Relaxed structures: amorphous Si53N31H16 at 2.322 g/cm³

A learned potential made each cell by melting and quenching, and DFT then relaxed it at 0 K.

A cell of the glass, at a fixed density (H18N34Si59), relaxed in r2SCAN+rVV10:
111
Lattice="11.5443 0 0 0 11.5443 0 0 0 11.5443" pbc="T T T"
Si 2.132 5.937 0.038
H 6.413 6.53 0.151
N 6.151 1.73 0.595
H 8.528 11.032 0.583
Si 7.824 1.716 0.955
Si 6.977 5.414 0.989
Si 11.291 1.485 1.239
Si 4.163 8.856 1.209
N 8.493 0.155 1.355
N 3.771 0.523 1.43
N 1.429 1.912 1.624
Si 2.3 3.448 1.577
Si 0.468 7.157 1.56
H 11.211 0.087 1.689
Si 4.92 1.766 1.789
Si 3.678 6.555 1.752
N 4.061 3.292 1.918
Si 5.084 4.735 2.265
Si 10.649 5.186 2.271
H 1.616 10.881 2.288
Si 2.322 0.622 2.362
N 8.026 2.666 2.369
Si 9.765 3.039 2.5
Si 8.533 6.412 2.476
Si 10.121 8.078 2.908
H 7.366 9.969 2.916
Si 8.53 10.876 2.928
N 5.659 1.335 3.29
N 9.905 9.829 3.345
Si 2.003 6.699 3.376
Si 4.628 9.71 3.449
Si 1.128 4.458 3.469
Si 7.226 1.974 3.77
N 2.747 1.02 4.043
H 0.889 9.614 3.952
N 8.369 0.605 4.155
Si 4.496 0.417 4.282
N 11.379 0.545 4.252
N 9.813 2.895 4.276
Si 11.228 10.341 4.398
Si 6.082 4.714 4.461
Si 7.609 6.542 4.59
Si 3.274 8.225 4.601
Si 9.865 1.251 4.798
N 0.858 3.28 4.814
Si 5.832 8.17 4.846
Si 1.224 1.499 4.902
N 6.812 3.16 5.002
Si 10.059 6.724 5.139
Si 10.691 3.939 5.372
H 3.285 2.43 5.854
N 10.995 10.062 6.121
Si 4.716 5.314 6.303
H 7.72 11.377 6.307
Si 5.343 0.637 6.548
N 1.186 0.87 6.531
N 10.016 1.1 6.53
Si 6.453 2.81 6.673
Si 2.96 8.999 6.773
N 3.22 2.553 6.861
Si 4.855 7.618 6.924
Si 10.676 8.45 6.894
Si 11.31 0.002 7.025
H 1.569 6.492 7.085
N 7.012 11.3 7.053
Si 9.561 2.604 7.272
Si 2.935 4.19 7.343
N 5.775 4.269 7.349
H 6.948 10.291 7.272
H 1.489 4.487 7.423
N 7.828 2.3 7.577
Si 2.363 1.309 7.702
Si 1.275 7.775 7.79
Si 3.791 10.973 7.83
H 10.891 5.325 8.163
Si 8.825 8.656 8.334
Si 7.537 0.824 8.473
N 11.451 11.256 8.745
N 10.166 2.887 8.854
N 3.549 4.15 9.006
Si 5.257 4.45 8.968
N 1.712 1.932 9.223
Si 10.399 4.531 9.319
Si 4.757 7.636 9.307
N 8.924 0.421 9.398
H 5.439 5.951 9.377
Si 9.93 10.499 9.399
N 6.135 0.806 9.473
N 8.858 5.2 9.834
Si 5.085 10.927 9.821
Si 2.434 7.6 9.883
Si 0.798 0.614 10.001
Si 9.255 6.961 10.009
Si 9.715 1.812 10.139
Si 2.729 3.11 10.131
N 6.24 3.608 10.057
H 10.745 6.884 10.223
H 11.37 4.553 10.43
Si 5.628 2.074 10.551
N 3.906 1.993 10.698
Si 7.8 4.161 10.772
H 10.278 10.209 10.827
N 1.95 11.173 10.92
N 11.12 1.357 11.022
Si 5.738 8.968 10.959
Si 3.515 0.35 11.241
N 8.569 2.602 11.173
H 7.211 8.873 11.168
H 8.726 7.396 11.329
N 2.132 4.126 11.472
Si 1.984 9.388 11.54

A cell of the glass, at a fixed density (H18N36Si61), relaxed in r2SCAN+rVV10:
115
Lattice="11.693 0 0 0 11.693 0 0 0 11.693" pbc="T T T"
N 7.029 10.482 0.122
Si 0.723 11.469 0.128
Si 0.906 2.884 0.154
N 3.901 4.666 0.203
H 1.69 5.851 0.322
N 0.079 1.366 0.409
Si 4.691 6.213 0.443
Si 10.056 1.783 0.517
Si 8.647 10.807 0.452
Si 10.004 7.751 0.606
H 6.603 9.722 0.645
H 6.345 3.231 0.674
Si 5.789 1.856 0.8
Si 8.044 6.305 0.914
N 4.096 2.006 1.257
Si 3.31 0.45 1.392
H 11.248 5.978 1.35
Si 3.392 3.588 1.507
N 0.379 10.462 1.539
H 4.46 11.214 1.555
N 1.631 3.456 1.655
Si 10.567 9.67 1.653
N 4.511 6.762 2.041
H 3.686 7.345 2.139
N 9.206 10.681 2.062
Si 9.147 2.406 2.64
Si 8.65 4.693 2.553
N 2.258 0.376 2.747
H 3.878 4.177 2.76
Si 10.921 5.511 2.762
Si 7.105 1.228 2.951
Si 7.545 7.554 3.082
Si 1.046 10.891 3.149
Si 0.813 3.776 3.261
Si 5.499 6.589 3.438
H 11.118 6.71 3.628
Si 8.686 11.212 3.666
Si 6.52 4.581 3.863
Si 10.923 2.232 4.294
Si 2.79 0.58 4.467
H 3.089 5.629 4.507
H 5.199 9.376 4.526
Si 5.812 2.515 4.593
Si 8.243 5.935 4.595
H 4.745 7.001 4.636
H 9.851 8.733 4.551
Si 8.386 9.113 4.585
Si 10.966 11.586 4.632
Si 2.321 4.488 5.063
Si 2.162 10.207 5.307
Si 3.583 2.501 5.439
H 5.69 11.577 5.49
Si 5.065 9.479 5.996
N 5.774 11.021 6.344
N 3.367 9.384 6.366
Si 10.484 3.095 6.557
N 1.595 5.103 6.59
Si 0.11 10.242 6.559
Si 9.062 6.355 6.743
Si 7.757 8.419 6.745
Si 6.387 3.047 6.833
N 6.004 8.169 6.761
N 10.804 6.6 6.949
H 8.017 0.388 7.042
Si 11.645 5.033 7.123
Si 8.496 4.077 7.299
N 4.135 5.887 7.34
Si 6.627 0.177 7.56
Si 11.628 8.026 7.598
Si 2.465 6.027 7.8
N 1.672 7.634 7.835
Si 5.201 7.159 7.905
N 6.072 1.741 8.012
H 2.409 3.044 8.041
Si 5.166 4.645 8.05
Si 2.841 8.964 7.965
H 0.083 4.916 8.611
N 0.843 1.155 8.721
Si 10.994 2.014 8.695
N 4.212 8.284 8.745
Si 7.973 9.721 8.722
Si 0.808 11.114 8.717
N 6.148 5.966 8.8
N 2.329 10.304 8.965
N 6.702 10.894 8.983
Si 2.238 2.046 9.102
N 9.351 10.684 9.119
N 10.954 8.344 9.225
N 3.601 1.003 9.312
Si 5.063 1.917 9.409
N 4.577 3.602 9.354
Si 8.278 3.385 9.535
N 2.498 5.528 9.509
Si 9.256 0.712 9.605
H 7.857 8.62 9.729
Si 10.493 9.792 10.04
Si 7.136 5.486 10.148
Si 3.228 11.216 10.153
Si 3.281 4.218 10.344
N 0.102 10.815 10.335
Si 4.555 8.561 10.395
Si 11.348 7.141 10.456
N 2.127 2.95 10.617
Si 9.475 5.578 10.593
N 4.558 10.279 10.643
Si 6.049 11.144 10.578
Si 10.507 3.476 10.662
H 5.955 8.223 10.674
N 5.833 1.164 10.845
Si 2.045 6.619 10.799
N 3.627 7.377 11.263
N 9.146 0.558 11.363
N 9.761 9.514 11.616
N 2.415 11.632 11.647
N 6.467 6.062 11.69

A cell of the glass, at a fixed density (H18N34Si58), relaxed in r2SCAN+rVV10:
110
Lattice="11.4939 0 0 0 11.4939 0 0 0 11.4939" pbc="T T T"
N 8.646 4.165 0.12
Si 2.898 4.085 0.153
N 8.163 6.919 0.177
N 9.932 9.224 0.163
N 1.571 5.216 0.332
Si 0.025 9.994 0.33
Si 9.775 7.501 0.434
N 1.062 8.636 0.508
H 4.53 1.091 0.641
Si 6.775 7.799 0.662
H 2.734 10.631 0.733
Si 1.844 2.074 0.777
Si 3.58 9.42 0.758
Si 8.675 10.081 0.941
N 5.168 9.988 1.082
Si 5.648 5.235 1.191
N 4.161 4.37 1.303
N 8.004 1.869 1.39
Si 8.206 3.549 1.648
N 5.609 6.919 1.674
N 7.524 9.021 1.659
H 10.243 7.196 1.79
Si 1.234 5.784 1.995
Si 1.497 8.071 2.084
N 3.213 8.377 2.072
N 9.388 11.065 2.145
Si 0.118 2.082 2.172
N 6.769 4.338 2.184
Si 11.132 11.266 2.248
H 11.403 5.265 2.421
Si 6.256 9.958 2.396
Si 8.345 0.812 2.742
H 9.191 3.76 2.743
H 2.906 0.416 2.805
Si 3.95 3.692 2.933
Si 4.58 7.71 2.878
N 6.795 11.469 3.042
Si 3.584 1.484 3.58
N 5.493 9.012 3.605
H 9.237 7.417 3.662
Si 0.405 9.462 3.657
Si 6.122 3.916 3.787
Si 2.736 5.411 3.785
Si 5.76 0.859 4.13
N 3.915 6.726 4.163
Si 0.081 2.834 4.404
Si 10.055 8.29 4.53
N 6.508 2.379 4.576
Si 9.488 1.575 4.855
H 7.966 6.28 5.028
Si 0.857 5.078 5.125
H 9.974 0.183 5.158
Si 5.937 9.534 5.18
H 9.186 9.203 5.291
Si 2.18 2.168 5.38
N 5.632 11.239 5.44
Si 7.01 5.254 5.51
H 7.36 9.294 5.454
Si 1.693 8.892 5.552
Si 3.674 7.671 5.651
Si 0.114 7.187 5.895
Si 7.568 2.372 6.007
H 6.002 5.965 6.342
N 4.959 8.669 6.266
N 7.817 4.05 6.51
Si 2.766 4.206 6.596
H 9.616 9.969 7.023
Si 5.447 0.289 7.058
Si 1.455 0.814 7.088
N 6.693 1.542 7.313
Si 2.261 10.158 7.436
Si 10.672 1.351 7.469
Si 3.456 6.302 7.524
Si 1.098 5.905 7.569
Si 4.595 9.581 7.75
Si 7.787 4.189 8.235
Si 10.165 10.634 8.232
Si 3.832 1.38 8.305
H 9.991 7.358 8.27
H 8.451 2.945 8.695
Si 2.724 3.347 8.708
N 6.102 4.009 8.664
Si 5.965 2.267 8.773
N 0.194 5.423 8.944
N 4.573 6.511 8.912
Si 0.76 2.154 9.043
Si 0.672 9.716 9.057
N 8.509 5.459 9.178
Si 10.095 6.204 9.184
H 9.124 10.555 9.289
Si 4.765 8.147 9.642
Si 5.102 5.002 9.667
N 3.453 0.566 9.844
N 3.58 4.18 10.043
Si 1.79 0.678 10.436
H 8.97 1.577 10.449
N 6.336 1.717 10.371
Si 0.777 6.063 10.526
Si 1.748 8.133 10.456
N 0.74 10.806 10.476
N 6.166 8.531 10.621
Si 4.931 0.68 10.748
N 3.434 8.538 10.71
Si 7.88 5.462 10.827
N 10.624 6.551 10.799
N 6.137 5.322 11.018
Si 6.096 10.238 11.083
H 9.42 3.704 11.151
Si 7.774 1.248 11.255
N 7.622 11.016 11.422

A cell of the glass, at a fixed density (H18N36Si61), relaxed in r2SCAN+rVV10:
115
Lattice="11.693 0 0 0 11.693 0 0 0 11.693" pbc="T T T"
Si 5.002 5.071 0.035
Si 0.475 4.586 0.074
N 6.842 2.415 0.223
H 2.142 0.42 0.346
N 9.609 2.18 0.332
N 1.843 3.477 0.276
Si 8.104 1.246 0.42
Si 0.618 7.624 0.653
Si 7.354 10.164 0.678
Si 9.545 3.913 0.838
Si 6.673 7.233 0.848
Si 3.656 7.521 0.792
H 3.454 1.952 1.486
N 11.083 4.559 1.485
N 5.328 4.374 1.606
N 2.136 7.712 1.572
N 8.756 9.716 1.581
H 2.375 10.526 1.561
Si 6.712 3.32 1.686
N 5.12 7.39 1.72
N 10.893 7.412 1.676
H 6.345 10.628 1.694
H 8.104 0.773 1.82
Si 2.227 2.718 1.84
N 8.236 4.133 1.939
N 8.005 6.986 1.948
Si 9.322 8.137 2.154
H 5.066 0.874 2.553
Si 11.121 5.912 2.648
N 2.78 3.966 2.945
Si 8.187 5.525 2.984
Si 2.307 10.673 3.033
Si 4.502 3.946 3.064
Si 9.121 10.43 3.163
Si 1.936 7.632 3.268
Si 4.928 8 3.342
Si 5.82 1.894 3.362
Si 1.165 1.169 3.536
N 0.916 6.198 3.521
N 9.758 5.752 3.738
N 1.455 9.245 3.688
Si 4.536 10.285 3.681
N 9.435 8.793 3.754
N 3.47 7.317 4.023
H 6.128 7.586 4.1
Si 10.967 11.605 4.093
Si 1.802 4.788 4.196
Si 7.622 0.181 4.309
N 4.99 5.01 4.348
Si 0.224 3.168 4.789
Si 6.666 5.144 4.836
Si 3.678 5.909 5.033
Si 0.414 9.765 4.972
Si 10.249 8.454 5.265
Si 5.798 10.98 5.44
Si 9.703 6.208 5.494
Si 5.305 1.681 5.638
Si 9.432 0.33 5.836
Si 1.56 1.289 5.93
H 1.182 10.128 6.183
Si 7.479 6.812 6.262
Si 6.729 3.371 6.4
H 4.058 6.256 6.426
Si 6.978 9.144 6.54
Si 3.406 2.468 6.773
H 2.115 7.458 6.751
Si 9.199 9.839 6.833
H 4.093 9.323 6.911
Si 0.116 2.827 7.081
H 5.695 4.12 7.204
H 1.772 5.422 7.157
Si 9.922 4.956 7.698
N 3.445 9.521 7.667
Si 9.954 1.512 7.801
Si 2.002 4.133 7.852
Si 2.143 8.393 7.891
H 6.338 9.042 7.877
H 0.836 9.093 7.963
Si 8.273 3.267 8.126
Si 8.389 6.632 8.478
Si 9.775 8.491 8.605
H 7.522 11.393 8.629
Si 4.126 1.329 8.71
Si 3.839 10.746 8.811
Si 10.782 11.672 9.413
N 5.736 1.401 9.486
N 7.271 3.775 9.527
N 2.339 4.616 9.513
N 2.325 7.689 9.462
H 5.344 7.764 9.628
N 5.324 10.399 9.73
N 2.403 10.692 9.838
Si 6.578 11.587 9.757
N 2.928 1.768 9.928
Si 10.623 4.235 9.99
Si 7.783 5.261 10.319
Si 2.341 6.175 10.312
N 0.274 0.944 10.368
Si 6.106 2.804 10.382
Si 10.879 9.504 10.413
Si 1.911 0.526 10.59
Si 10.55 1.924 10.578
Si 2.961 3.35 10.588
Si 5.302 8.905 10.565
Si 2.269 9.131 10.562
N 4.673 3.712 10.727
N 9.298 4.841 11.061
N 7.547 11.51 11.237
N 0.669 9.011 11.28
N 6.545 5.865 11.424
N 0.942 6.207 11.384
N 3.764 8.883 11.439
N 3.669 6.116 11.477
H 9.88 9.447 11.482
N 6.709 8.735 11.617

A cell of the glass, at a fixed density (H18N34Si59), relaxed in r2SCAN+rVV10:
111
Lattice="11.5443 0 0 0 11.5443 0 0 0 11.5443" pbc="T T T"
Si 11.305 7.201 0.048
N 0.727 8.783 0.125
Si 10.673 3.284 0.197
H 10.843 10.995 0.301
N 6.645 1.233 0.559
Si 4.936 1.125 0.997
Si 2.155 8.334 0.983
N 3.236 9.691 1.007
N 7.97 10.356 1.04
H 4.513 2.518 1.216
H 2.52 1.445 1.281
Si 1.038 4.156 1.375
H 6.627 4.875 1.504
Si 7.845 0.48 1.59
Si 9.719 1.898 1.839
Si 7.99 5.402 1.847
Si 1.914 2.281 2.338
Si 11.436 7.293 2.445
Si 4.223 10.06 2.374
N 4.496 0.236 2.467
N 5.712 9.111 2.467
Si 7.336 9.759 2.541
H 0.397 11.186 2.466
N 1.662 7.733 2.574
Si 0.042 1.027 2.897
Si 9.215 3.83 3.023
Si 11.243 5.055 3.11
N 7.376 11.393 3.22
N 8.343 8.571 3.303
H 10.402 10.158 3.504
N 3.017 2.413 3.707
Si 10.043 8.737 3.668
Si 7.661 6.999 3.786
N 3.357 9.553 3.783
Si 4.163 1.144 3.941
Si 5.598 8.104 3.924
Si 2.709 7.956 3.959
N 4.223 7.01 4.09
N 5.684 1.829 4.458
H 0.22 4.829 4.488
Si 7.04 0.738 4.675
H 8.204 1.63 4.835
H 1.972 4.562 4.892
Si 2.92 3.463 5.089
N 5.638 9.419 5.145
Si 11.526 0.865 5.197
N 3.525 0.219 5.301
H 7.132 3.798 5.343
Si 8.965 3.843 5.303
N 4.466 4.254 5.283
Si 4 10.107 5.309
H 11.057 11.001 5.302
Si 4.541 5.981 5.473
Si 5.72 3.128 5.585
H 5.966 6.168 5.801
Si 10.231 7.883 5.847
Si 8.829 6.047 6.054
N 6.765 0.043 6.304
Si 2.105 0.839 6.267
Si 2.546 7.993 6.371
N 2.584 2.512 6.524
Si 6.703 9.835 6.453
Si 10.051 2.179 6.598
N 3.52 6.594 6.743
N 3.387 9.494 6.807
N 5.792 2.592 7.21
H 10.566 10.93 7.174
Si 0.459 8.148 7.266
Si 8.624 8.811 7.292
Si 6.193 0.945 7.697
H 6.155 6.65 7.741
N 1.474 0.088 7.791
Si 0.224 10.378 7.844
N 5.896 9.333 7.919
Si 2.565 3.266 8.098
Si 11.008 3.644 8.18
N 1.128 4.202 8.219
Si 4.349 9.995 8.26
N 4.745 0.191 8.401
N 3.901 4.375 8.377
Si 3.484 6.095 8.423
Si 6.76 7.861 8.364
Si 9.086 0.938 8.576
Si 5.438 3.638 8.588
Si 9.492 5.44 8.695
H 6.489 4.647 8.818
N 7.407 1.217 8.978
Si 1.333 5.677 9.134
Si 11.065 7.113 9.147
Si 9.282 10.204 9.145
N 2.691 2.006 9.302
Si 1.384 0.868 9.389
N 11.02 10.18 9.433
Si 4.209 1.277 9.694
Si 10.865 2.009 9.796
N 3.708 9.383 9.77
N 5.361 2.535 9.932
Si 4.068 7.674 10.273
H 6.608 10.639 10.377
Si 6.91 1.973 10.497
N 1.669 11.193 10.61
H 7.889 3.055 10.73
Si 6.436 7.762 10.668
Si 7.663 9.773 10.966
Si 0.25 10.264 10.969
Si 3.209 10.523 11.037
N 4.199 0.376 11.159
H 6.964 6.474 11.179
Si 9.53 5.392 11.325
Si 1.715 5.819 11.41
N 2.953 7.122 11.54

A cell of the glass, at a fixed density (H18N36Si61), relaxed in r2SCAN+rVV10:
115
Lattice="11.693 0 0 0 11.693 0 0 0 11.693" pbc="T T T"
Si 11.59 5.871 0.197
Si 4.201 1.275 0.269
Si 6.394 2.264 0.369
H 4.475 6.315 0.507
N 3.143 8.614 0.482
H 7.005 9.722 0.547
Si 1.347 4.079 0.591
Si 3.183 10.307 0.818
N 1.582 10.969 0.973
Si 8.339 0.886 1.084
Si 7.655 4.764 1.248
N 10.872 9.529 1.16
N 6.249 3.766 1.34
Si 3.936 7.35 1.418
N 10.41 5.851 1.493
Si 11.39 2.648 1.628
Si 9.177 7.038 1.592
N 7.552 6.422 1.671
Si 7.428 10.466 1.779
Si 0.57 10.113 2.102
N 5.274 8.057 2.326
Si 2.558 4.72 2.422
Si 9.577 9.652 2.422
N 3.856 10.715 2.44
Si 3.872 0.879 2.531
Si 10.283 4.484 2.511
N 2.809 6.491 2.476
N 8.567 4.124 2.631
N 3.951 3.695 2.941
Si 5.618 3.957 2.947
Si 5.351 9.695 2.944
Si 9.938 1.239 3
Si 6.546 6.981 2.973
N 9.411 8.019 2.966
N 1.763 9.152 3.091
H 2.6 1.158 3.241
H 5.062 1.096 3.373
N 5.849 5.546 3.644
Si 1.924 7.505 3.614
N 1.723 3.981 3.839
H 0.596 6.91 3.793
Si 10.9 10.96 3.78
Si 2.943 10.111 3.931
Si 8.107 3.325 4.09
N 10.751 4.968 4.107
N 6.429 2.936 4.197
N 9.216 2.061 4.354
Si 8.412 7.705 4.397
Si 3.267 3.681 4.54
N 4.515 9.6 4.482
Si 0.434 4.316 4.869
N 2.718 7.629 5.175
Si 5.263 5.674 5.293
Si 9.703 5.686 5.313
N 3.65 5.138 5.357
Si 8.276 9.918 5.387
N 2.294 10.82 5.381
N 3.991 2.456 5.524
N 11.549 2.93 5.733
N 8.716 4.117 5.717
Si 4.183 8.441 5.705
Si 5.664 2.886 5.825
H 3.048 11.384 5.792
Si 9.88 2.561 5.855
N 5.399 7.252 5.887
Si 10.758 10.04 5.943
N 1.01 5.407 6.065
Si 2.53 6.172 6.129
N 6.032 4.536 6.323
H 6.157 7.514 6.514
Si 1.327 10.224 6.749
Si 7.588 4.787 6.974
H 7.951 6.228 6.999
H 3.955 9.083 7.014
Si 3.12 2.197 7.053
Si 0.796 2.458 7.142
Si 11.394 5.87 7.155
Si 0.04 8.245 7.236
N 6.083 2.082 7.31
Si 7.078 10.054 7.424
H 0.283 1.104 7.522
H 2.881 6.496 7.528
Si 7.152 0.7 7.699
Si 9.366 1.338 7.762
Si 9.331 10.678 7.828
H 3.476 3.363 7.896
N 1.99 10.863 8.22
Si 3.225 0.403 8.571
N 7.523 4.17 8.551
Si 6.139 3.121 8.754
Si 0.227 4.002 8.832
H 4.871 3.765 9.1
Si 10.781 9.365 9.126
H 8.974 6.506 9.344
Si 10.203 2.571 9.593
H 5.056 9.67 9.639
Si 1.158 10.239 9.655
Si 4.941 11.125 9.92
Si 7.112 0.475 10.031
H 2.642 7.224 10.013
Si 8.265 3.688 10.056
Si 2.229 4.148 10.133
N 6.86 2.53 10.328
Si 2.476 1.845 10.401
H 6.934 7.141 10.499
H 10.85 5.452 10.659
Si 8.301 6.605 10.665
Si 1.96 8.21 10.886
Si 0.917 0.209 11.287
N 8.183 4.912 11.284
Si 10.726 8.547 11.39
N 0.454 7.502 11.478
N 4.219 11.244 11.526
Si 10.483 1.363 11.58
N 9.265 7.666 11.675
